Relaxed surfaces of AgSbO3 (C2/m)

Miller indices refer to the conventional cell with roughly a = 5.4 Å, b = 9.2 Å, c = 6.2 Å, beta = 114.2°. A slab's termination, or an adsorbate's site, needn't be the most stable one. Unless it was free, the lattice is the bulk crystal's, which may come from another functional.

A (001) slab (6 Ag, 18 O and 6 Sb atoms), relaxed in r2SCAN:
30
Lattice="5.3313 0 0 -2.6047 4.6517 0 0 0 30.4669" pbc="T T F"
Ag 1.357 2.315 7.595
O 2.353 0.451 8.383
O -0.756 2.273 8.383
O 2.422 4.133 8.392
Sb 3.968 0.74 9.509
Sb -1.293 3.824 9.509
O 0.3 0.512 10.632
O 3.356 2.293 10.604
O 0.361 4.048 10.604
Ag 1.402 2.391 11.87
Ag 0.014 0.023 12.889
O 3.372 0.105 14.132
O 1.121 1.912 14.121
O -1.556 2.994 14.132
Sb 2.78 1.656 15.233
Sb 0.087 3.235 15.233
O 2.1 0.134 16.335
O -0.909 1.898 16.335
O 1.746 2.979 16.346
Ag 0.127 0.216 17.578
Ag 1.465 2.5 18.597
O 2.567 4.38 19.835
O 2.506 0.843 19.862
O -0.488 2.599 19.862
Sb 4.16 1.067 20.958
Sb -1.101 4.151 20.958
O 0.445 0.759 22.075
O 3.623 2.618 22.084
O 0.514 4.44 22.084
Ag 1.51 2.577 22.872
